Computed properties of CaCoRuGe2 (F222)

This crystal was modelled from CaCoRuGe2 (I-4m2; itself a constructed crystal) by rearranging the Co and Ru atoms into a pattern of space group F222.

Method
VASP relaxed the cell in r2SCAN, with PBE PAW potentials (Ca_sv, Co, Ge_d, Ru_pv), a 500 eV cutoff, Gaussian smearing of 0.1 eV. That geometry also served for rev-vdW-DF2 (VASP). A copy was also relaxed with PBEsol (GPAW) and the machine-learned potential SevenNet-0.

Computing times, on virtual CPUs of a shared Intel Xeon server
Method | k-points | One run
r2SCAN (VASP) | 6×6×6 | not given
PBEsol (GPAW) | 6×6×6 | 11 min on 8 CPUs
rev-vdW-DF2 (VASP) | 6×6×6 | not given
SevenNet-0 | n/a | under 1 s on 1 CPU
One run is the wall time to compute the 15-atom cell from scratch, at fixed geometry with those k-points, plus any analysis of its bands, orbitals and charges, which differs between methods.

The properties listed below are for a state with no moment on Co. The density of states is a broadened average over interpolated bands, and can be 20% or more from the value at the Fermi level itself.

Properties
Method | Formation energy (eV/atom) | Volume per atom (Å³) | Bulk modulus (GPa) | Density of states within 0.4 eV of E_F (states/eV per atom)
r2SCAN | −0.491 | 17.07 | n/a | 0.49
PBEsol | −0.508 | 16.82 | n/a | 0.56
SevenNet-0 | −0.509 | 17.61 | 92 | n/a
rev-vdW-DF2 | n/a | n/a | n/a | 0.54

It has no band gap in r2SCAN, and the states at the Fermi level are mainly Co d and Ru d.

Stability
At 0 K, SevenNet-0 finds no imaginary vibration in a supercell of 60 atoms.

Structure
{"space_group": "F222 (No. 22)", "abc_angstrom": [5.781, 10.157, 17.447], "angles": [90, 90, 90], "sites": [["Ca", "8g", 0, 0, 0.3326], ["Ca", "4a", 0, 0, 0], ["Co", "8h", 0.25, 0.25, 0.5828], ["Ru", "4c", 0.25, 0.25, 0.25], ["Ge", "8f", 0, 0.3688, 0], ["Ge", "16k", 0.0125, 0.1334, 0.8335], ["Ru", "8h", 0.25, 0.25, 0.083], ["Co", "4d", 0.25, 0.25, 0.75]]}